Relaxed structures: amorphous Al42Si35Hf23 oxynitride with 23% N

A learned potential made each cell by melting and quenching, and DFT then relaxed it at 0 K.

A cell of the glass, with its volume free (Al16Hf9N14O47Si13), relaxed in r2SCAN+rVV10:
99
Lattice="10.6502 0 0 0 10.6502 0 0 0 10.6502" pbc="T T T"
O 4.394 7.833 0.06
O 9.905 8.8 0.11
Al 0.55 2.292 0.217
Si 4.692 6.297 0.223
O 3.242 5.439 0.297
N 8.371 6.187 0.323
Al 4.776 2.216 0.503
Hf 7.097 4.732 0.652
O 6.538 2.534 0.783
O 1.928 3.193 0.768
Al 10.026 0.062 0.944
O 4.654 0.526 0.916
Hf 8.147 8.193 1.028
Si 2.882 4.242 1.455
O 5.559 5.865 1.549
N 1.377 7.909 1.459
O 10.226 1.777 1.645
O 4.338 3.489 1.738
N 6.072 9.03 1.817
O 8.901 9.835 2.146
Al 4.822 10.337 2.439
Si 1.763 9.154 2.516
O 3.303 9.565 2.629
O 0.795 10.462 2.559
O 7.735 4.805 2.665
N 2.29 5.057 2.809
O 10.297 6.019 2.815
Al 1.252 6.634 2.767
Al 0.447 1.551 3.196
N 8.109 7.438 3.22
Si 8.83 5.893 3.436
O 2.181 2.325 3.539
O 10.644 3.441 3.5
Hf 5.637 4.474 3.484
Hf 6.068 7.883 3.536
O 4.991 0.78 3.833
Si 1.56 3.901 3.821
Al 8.694 9.209 3.796
O 1.738 8.085 3.909
O 5.273 6.167 4.163
O 7.065 9.471 4.441
Al 3.524 1.587 4.56
O 4.331 3.374 4.597
O 4.68 8.695 4.794
O 2.544 0.013 4.945
O 6.825 3.987 4.941
Al 6.248 0.228 5.041
O 0.038 1.484 4.966
Al 2.925 8.927 4.966
O 9.135 5.449 5.056
O 9.739 9.559 5.093
O 7.423 1.455 5.164
O 1.363 4.309 5.364
Hf 10.138 3.388 5.548
Si 7.163 2.807 5.982
Si 4.361 3.401 6.28
Hf 1.434 0.888 6.422
N 3.352 2.05 6.426
O 5.434 10.524 6.544
Al 9.544 6.223 6.623
O 10.408 7.67 6.634
Al 5 8.817 6.611
O 8.511 3.181 6.748
O 3.175 8.578 6.699
Si 9.84 9.205 6.684
O 5.775 2.655 6.887
O 4.465 4.857 6.887
O 0.516 2.543 7.2
N 5.978 7.494 7.422
O 10.373 4.889 7.482
N 0.245 10.27 7.482
N 8.349 9.248 7.564
Al 4.981 6.059 7.994
Hf 4.477 1.086 8.093
O 8.422 6.502 8.069
Si 0.732 3.754 8.197
Si 7.446 7.917 8.171
O 2.434 0.507 8.261
O 2.175 4.286 8.499
Al 3.045 8.448 8.46
O 3.405 6.705 8.61
O 4.394 9.62 8.735
Al 7.924 10.316 9.011
Si 1.125 10.389 8.986
N 6.475 0.852 9.178
Al 2.192 5.731 9.43
N 1.617 8.827 9.434
O 4.262 2.416 9.536
Hf 9.484 5.355 9.526
O 10.603 3.513 9.632
O 5.603 5.554 9.708
O 8.013 3.522 9.836
N 7.218 8.664 9.798
N 0.55 6.346 9.946
Si 7.429 1.939 10.133
N 0.612 0.608 10.286
O 8.597 0.748 10.395
Si 0.699 7.957 10.548
Hf 5.456 9.544 10.458

A cell of the glass, with its volume free (Al16Hf9N14O47Si13), relaxed in r2SCAN+rVV10:
99
Lattice="10.6367 0 0 0 10.6367 0 0 0 10.6367" pbc="T T T"
Si 5.651 2.896 0.058
O 9.239 1.138 0.233
O 5.511 8.124 0.169
Si 5.317 9.775 0.33
O 6.921 10.031 0.502
Al 1.559 6.376 0.908
N 8.162 6.513 1.238
Al 7.133 8.128 1.176
Al 8.421 10.568 1.232
O 9.463 4.068 1.267
Si 1.782 1.233 1.603
O 0.649 2.406 1.64
O 5.456 2.395 1.554
O 1.707 7.981 1.567
O 4.577 10.442 1.55
Al 7.628 4.761 1.71
O 8.735 8.939 1.772
O 0.834 10.507 1.796
N 1.416 5.02 2.189
Si 0.199 3.839 2.266
Al 4.61 1.237 2.551
Si 1.247 9.126 2.555
O 2.912 1.526 2.676
O 6.054 5.244 2.701
N 6.163 8.067 2.73
O 8.218 0.664 2.823
O 7.524 3.358 2.849
Al 9.216 7.477 2.819
O 3.801 6.617 3.131
Si 5.41 6.678 3.232
O 10.57 8.654 3.414
O 9.639 5.913 3.471
Si 7.497 1.93 3.56
O 2.389 9.538 3.629
Al 5.67 3.724 3.78
N 10.363 3.487 3.936
Hf 2.62 5.262 3.89
N 5.82 1.659 3.955
O 3.937 3.901 3.956
O 10.6 0.733 4.277
O 8.421 8.043 4.323
Al 6.723 8.403 4.403
Hf 9.185 9.947 4.444
Si 10.028 5.003 4.733
Si 10.032 2.104 4.864
N 5.869 6.842 5.049
N 8.262 1.906 5.147
Si 2.551 9.249 5.187
O 7.035 9.938 5.182
O 6.51 4.117 5.268
O 0.947 5.373 5.305
O 4.103 8.787 5.374
Al 6.326 0.851 5.506
O 1.504 8.089 5.724
O 3.331 6.243 5.861
N 8.878 4.953 5.999
Si 4.534 7.333 6.006
Al 7.048 5.733 6.057
O 2.163 10.398 6.264
O 10.6 2.28 6.435
O 9.645 9.764 6.353
Al 7.71 3.403 6.471
O 5.8 1.364 7.063
Hf 1.61 6.418 7.083
O 7.842 7.108 7.165
Hf 0.925 9.339 7.416
Al 9.32 5.978 7.54
O 4.937 7.629 7.534
O 6.829 4.654 7.552
O 10.378 7.534 7.587
Hf 1.268 3.345 7.738
Al 9.774 1.397 7.816
O 2.632 1.931 7.824
O 0.219 5.103 7.81
Hf 8.585 8.823 7.942
N 8.148 2.26 8.098
O 2.675 4.865 8.076
Si 6.836 1.181 8.313
O 2.301 8.035 8.308
O 7.305 10.272 8.294
N 10.386 10.481 8.65
N 0.05 2.563 9.138
Al 6.779 5.14 9.2
Hf 3.618 1.344 9.344
O 8.628 5.543 9.283
Hf 4.118 7.709 9.321
O 5.198 5.88 9.405
Al 3.699 4.89 9.534
O 4.394 9.922 9.589
O 5.985 1.511 9.703
O 8.618 8.073 9.8
Al 0.341 0.891 10.048
N 4.169 3.243 9.995
Hf 9.001 3.041 10.187
O 2.934 6.268 10.389
Si 9.143 6.669 10.477
N 2.093 1.021 10.575
N 7.011 3.933 10.624
O 0.07 6.481 10.623

A cell of the glass, with its volume free (Al16Hf8N14O47Si14), relaxed in r2SCAN+rVV10:
99
Lattice="10.5232 0 0 0 10.5232 0 0 0 10.5232" pbc="T T T"
Si 1.735 10.384 0.005
Al 0.845 5.385 0.169
Hf 4.422 3.9 0.348
O 7.732 7.129 0.416
Al 9.08 3.78 0.602
O 7.302 0.539 0.715
N 5.513 2.323 0.74
N 3.255 9.774 0.682
N 10.152 6.839 0.767
Hf 9.33 0.785 0.902
O 0.292 4.015 1.047
O 0.474 10.015 1.036
Al 1.319 2.529 1.132
O 2.154 6.091 1.184
O 2.773 3.45 1.498
Si 8.562 6.642 1.755
Al 1.1 7.358 1.827
O 8.395 2.596 1.888
O 8.476 5.044 2.074
Hf 6.488 1.607 2.328
O 4.685 4.892 2.292
N 0.323 1.707 2.414
O 1.893 8.73 2.549
Si 3.359 9.715 2.45
O 4.996 0.272 2.686
O 8.993 10.295 2.708
Hf 2.629 4.944 2.944
O 8.15 7.465 3.016
Hf 0.578 10.311 3.209
Al 8.182 3.768 3.289
O 0.842 6.45 3.354
O 2.609 0.327 3.482
N 4.278 8.706 3.529
N 6.5 3.198 3.592
Si 5.332 4.372 3.755
Al 8.377 8.994 3.759
Al 0.247 2.504 4.083
Si 5.297 9.984 4.111
O 1.504 3.757 4.157
O 10.144 8.66 4.182
O 3.39 6.238 4.313
O 3.929 3.854 4.464
N 6.932 9.946 4.476
O 9.382 3.581 4.582
O 6.004 5.601 4.615
Si 0.541 7.383 4.677
Si 3.455 7.784 4.675
N 0.607 0.906 5.096
O 1.924 8.117 5.144
O 4.521 0.195 5.351
Al 2.704 0.772 5.442
Al 2.385 3.865 5.73
O 10.35 6.465 5.769
O 4.383 7.922 6.048
O 8.07 8.293 6.008
Si 7.39 9.78 6.154
Al 9.627 4.272 6.303
Hf 5.133 5.933 6.337
Si 10.319 0.238 6.468
O 8.611 0.354 6.508
N 2.926 2.277 6.629
O 0.793 3.876 6.705
O 2.702 10.049 6.71
Al 9.118 7.17 6.845
O 8.427 5.498 6.932
Al 4.463 9.586 6.936
N 3.316 5.011 6.953
N 0.081 9.185 7.022
O 5.781 4.074 7.069
O 6.186 9.826 7.189
O 8.836 3.088 7.382
Al 4.255 3.31 7.439
O 0.118 1.304 7.73
Al 1.87 8.836 7.675
O 1.777 7.103 7.927
O 5.969 6.663 8.034
Hf 1.6 2.619 8.321
Hf 7.422 4.166 8.343
Si 2.553 5.77 8.277
Al 8.868 1.635 8.512
O 3.76 8.98 8.537
O 9.243 7.594 8.676
Al 10.044 9.243 8.749
N 7.078 2.176 8.93
O 3.693 3.164 9.093
O 1.508 4.77 9.154
O 1.239 9.351 9.331
O 3.719 6.033 9.422
O 9.104 10.498 9.446
Si 5.293 6.537 9.512
O 5.35 0.062 9.671
N 8.854 4.984 9.715
Si 8.953 6.616 9.96
Si 4.426 9.306 9.995
Si 6.299 1.298 10.102
N 1.661 1.497 10.145
O 9.499 2.361 10.105
O 5.929 5.118 10.072
O 5.236 7.923 10.374

A cell of the glass, with its volume free (Al16Hf9N14O47Si13), relaxed in r2SCAN+rVV10:
99
Lattice="10.8193 0 0 0 10.8193 0 0 0 10.8193" pbc="T T T"
Hf 5.472 0.914 0.028
Si 8.69 8.048 0.03
Al 2.549 7.241 0.318
O 5.946 7.381 0.494
O 0.574 2.564 0.646
O 4.604 10.138 0.848
O 5.901 4.846 1.094
O 1.903 8.702 1.234
O 3.572 6.218 1.344
O 6.024 2.17 1.415
N 9.376 4.997 1.495
Si 5.268 6.32 1.462
O 10.702 10.761 1.499
Si 0.798 1.225 1.624
N 8.914 7.986 1.717
Al 3.119 9.931 1.674
O 2.402 0.804 1.831
Si 5.859 3.59 2.13
Hf 0.031 8.842 2.126
Hf 0.141 3.975 2.449
Si 9.214 6.439 2.372
O 4.287 3.639 2.789
O 10.769 6.714 2.947
O 0.661 2.036 3.041
N 5.373 6.609 3.105
O 3.451 9.244 3.237
N 1.883 4.38 3.408
Hf 2.786 2.396 3.47
N 6.827 3.532 3.482
Hf 3.634 5.611 3.59
O 8.114 6.244 3.642
O 4.684 1.102 3.79
O 0.592 9.235 3.999
Al 8.178 4.449 4.147
Al 6.672 7.344 4.072
N 10.041 4.312 4.205
Al 4.6 10.186 4.167
O 2.34 6.995 4.282
Al 6.061 2.114 4.386
Al 2.228 8.788 4.608
N 6.125 9.158 4.572
Hf 0.647 5.915 4.826
N 7.419 1.027 5.038
O 2.412 2.012 5.347
O 8.767 9.426 5.294
O 3.131 10.287 5.301
O 4.21 5.089 5.395
Si 7.336 10.172 5.354
O 10.086 7.028 5.616
Al 10.155 3.528 5.843
O 8.256 3.605 5.836
O 6.681 6.885 5.844
O 5.493 2.781 5.898
Si 8.106 2.011 6.205
Si 2.559 0.664 6.273
O 9.798 1.815 6.272
O 1.627 8.4 6.281
Hf 10.448 8.793 6.314
Si 4.895 4.129 6.482
Al 5.849 8.344 6.567
N 0.469 4.67 6.711
O 1.088 0.295 6.858
N 6.571 10.075 6.935
Si 7.023 6.099 7.31
O 5.987 4.882 7.412
N 4.294 8.789 7.415
N 3.716 0.846 7.499
O 3.673 3.748 7.508
O 8.508 5.637 7.505
Al 10.465 0.827 7.653
Al 2.081 4.616 7.693
O 9.509 10.141 7.744
Si 4.846 10.397 7.688
O 7.674 1.778 7.795
O 2.443 6.268 7.844
Al 2.652 8.007 7.83
Al 10.186 5.672 7.915
O 6.474 7.388 8.174
O 10.455 7.422 8.156
Al 3.416 2.328 8.575
Hf 7.682 10.441 8.703
O 1.818 3.155 8.84
O 1.526 8.962 8.877
N 9.988 1.854 9.075
N 5.594 10.405 9.202
Si 8.369 2.278 9.311
O 10.393 4.687 9.463
Si 0.421 7.994 9.498
Al 0.318 3.077 9.731
Hf 5.42 8.367 9.698
O 7.977 3.69 9.9
O 3.599 7.749 9.86
O 7.549 1.103 10.142
O 4.189 2.09 10.067
O 8.522 6.625 10.148
O 7.605 9.052 10.152
O 10.15 8.771 10.448
Al 8.941 5.001 10.545
O 1.01 6.81 10.456

A cell of the glass, with its volume free (Al16Hf9N14O47Si13), relaxed in r2SCAN+rVV10:
99
Lattice="10.5743 0 0 0 10.5743 0 0 0 10.5743" pbc="T T T"
O 7.774 1.775 0.169
Si 4.14 0.855 0.374
O 1.317 9.293 0.401
O 0.265 5.445 0.561
O 6.78 9.196 0.562
Hf 0.856 0.92 0.66
N 2.639 6.538 0.839
O 9.456 9.814 0.899
Al 5.211 8.883 1.04
O 1.531 2.707 1.141
Si 3.022 3.319 1.25
O 4.165 2.099 1.544
O 5.445 5.28 1.472
Al 7.862 9.887 1.64
O 4.401 10.359 1.647
Si 8.155 2.112 1.726
Al 0.242 9.075 1.776
O 9.75 1.887 1.936
Al 3.984 6.182 2.142
O 7.601 3.499 2.202
Al 1.389 5.965 2.266
O 5.296 7.68 2.353
O 0.832 0.04 2.523
O 7.457 0.845 2.531
N 3.102 4.444 2.476
Al 6.725 4.876 2.658
O 7.63 6.351 2.719
O 0.57 7.686 2.72
Si 6.79 7.609 3.189
O 7.681 8.972 3.167
Al 4.368 0.857 3.333
O 2.916 6.79 3.428
Al 10.543 1.303 3.49
O 0.632 5.362 3.765
Al 3.925 3.962 4.027
O 5.484 10.269 4.121
O 2.89 0.936 4.248
O 4.925 2.406 4.248
O 0.693 2.674 4.23
N 5.766 4.694 4.261
O 9.467 0.321 4.478
Hf 1.636 7.808 4.494
Hf 7.432 0.165 4.722
O 6.275 7.443 4.735
Si 1.035 4.142 4.771
O 3.213 8.982 4.773
Si 6.041 3.228 5.251
N 2.684 4.388 5.306
N 7.413 2.236 5.43
O 0.909 9.509 5.457
Hf 4.998 8.803 5.584
Al 5.923 5.875 5.718
Hf 2.604 0.108 5.994
O 0.135 4.351 6.138
O 8.436 9.164 6.054
Al 9.977 10.061 6.195
O 1.61 6.771 6.326
Si 2.937 5.654 6.399
N 4.309 6.674 6.399
N 6.338 10.351 6.565
O 7.403 5.955 6.655
N 5.585 3.991 6.76
N 9.535 1.171 6.993
Si 8.193 2.178 6.953
O 4.027 1.605 7.106
N 3.898 9.47 7.312
O 1.501 0.908 7.409
Si 7.402 9.279 7.366
O 8.662 3.707 7.613
Si 10.261 4.249 7.653
O 6.298 8.086 7.652
Al 5.025 0.312 7.814
Al 0.757 7.361 7.829
O 10.53 8.914 7.832
O 2.853 4.896 7.895
Si 0.181 1.436 8.103
O 7.173 1.699 8.133
Hf 4.25 3.282 8.105
Hf 7.044 5.073 8.316
Hf 4.471 7.704 8.31
O 0.399 3.035 8.527
N 0.038 5.701 8.514
O 8.138 9.61 8.727
O 2.232 7.324 8.909
O 5.338 6.004 9.197
O 10.433 0.583 9.486
N 6.01 3.533 9.493
Al 9.683 9.353 9.479
Si 6.609 1.97 9.626
N 5.243 0.916 9.651
Hf 1.957 5.34 9.825
O 8.278 5.502 9.867
Si 9.753 6.097 10.031
O 9.899 7.686 10.123
O 4.169 8.539 10.242
N 3.418 3.949 10.26
O 2.666 0.797 10.357
Al 5.104 4.759 10.449
Al 2.482 8.127 10.526

A cell of the glass, with its volume free (Al16Hf8N14O47Si14), relaxed in r2SCAN+rVV10:
99
Lattice="10.53 0 0 0 10.53 0 0 0 10.53" pbc="T T T"
O 1.637 0.107 0.005
Si 9.868 8.459 0.019
O 7.218 5.504 0.274
Al 5.113 2.295 0.363
O 9.862 6.862 0.518
O 6.953 1.992 0.671
O 9.396 2.242 0.665
Al 0.314 3.504 0.712
O 2.423 6.104 0.848
N 4.674 4.053 0.868
N 2.019 2.939 1.147
Al 2.374 1.141 1.156
Si 6.195 8.358 1.183
Al 5.688 5.517 1.304
Al 3.276 7.697 1.283
O 9.861 9.463 1.261
N 5.023 7.183 1.353
N 4.202 1.285 1.601
O 7.679 7.868 1.706
Hf 8.538 5.929 1.933
Al 8.199 1.913 2.065
N 10.289 4.632 2.102
O 6.016 9.742 2.064
O 1.707 7.948 2.299
O 3.469 9.308 2.37
Si 4.631 10.455 2.49
Hf 3.582 3.449 2.608
O 6.688 5.372 2.809
Hf 1.176 6.072 2.839
O 1.794 0.466 2.857
Hf 9.071 8.971 3.018
O 8.338 0.55 3.167
N 8.257 3.279 3.215
O 2.753 5.045 3.285
Si 1.876 9.292 3.337
O 9.445 6.957 3.405
Si 9.848 3.713 3.523
O 0.288 2.404 3.63
O 0.256 9.351 3.763
O 5.269 3.146 3.88
Al 6.793 4.019 3.983
O 4.672 0.253 4.088
Si 1.557 1.542 4.109
O 2.971 2.308 4.233
O 7.774 9.321 4.685
Si 7.945 0.437 4.816
O 10.08 4.632 4.803
O 1.163 6.689 4.752
N 2.548 9.051 4.905
Al 4.794 1.81 4.997
O 6.667 1.362 5.292
Al 4.126 9.757 5.506
O 1.261 0.937 5.557
O 7.062 4.116 5.759
Hf 9.787 6.348 5.843
Si 1.67 7.88 5.787
O 5.338 8.678 5.889
N 9.024 0.834 6.03
N 7.694 6.663 6.001
Al 6.991 8.354 6.015
O 4.963 5.751 6.303
N 0.084 8.189 6.431
N 3.99 0.965 6.533
Si 6.573 5.517 6.534
Al 0.013 1.646 6.67
O 2.697 7.188 6.836
Hf 7.796 2.291 6.999
Al 2.236 0.838 7.233
O 9.673 3.109 7.238
O 1.598 2.559 7.432
O 0.371 5.604 7.403
O 7.675 9.227 7.369
Si 3.977 6.411 7.458
O 5.914 2.474 7.562
Hf 9.718 9.451 7.676
O 0.528 0.37 7.849
Al 0.606 3.924 7.921
Si 4.87 1.349 7.987
O 6.571 5.21 8.148
O 4.828 7.462 8.318
O 2.836 9.884 8.26
O 3.395 5.254 8.475
O 5.489 10.428 8.487
N 8.062 1.028 8.803
O 8.894 6.146 8.813
Al 7.208 9.878 8.968
Al 4.574 8.968 9.068
Al 0.091 6.23 9.19
O 8.119 3.608 9.329
Si 7.71 5.202 9.262
O 4.229 1.979 9.375
N 0.607 8.302 9.359
O 8.715 8.996 9.543
Si 1.932 9.388 9.565
N 0.718 4.469 9.709
Si 8.182 2.138 10.005
Hf 2.84 4.564 10.228
O 6.156 8.936 10.163
O 3.243 8.623 10.269
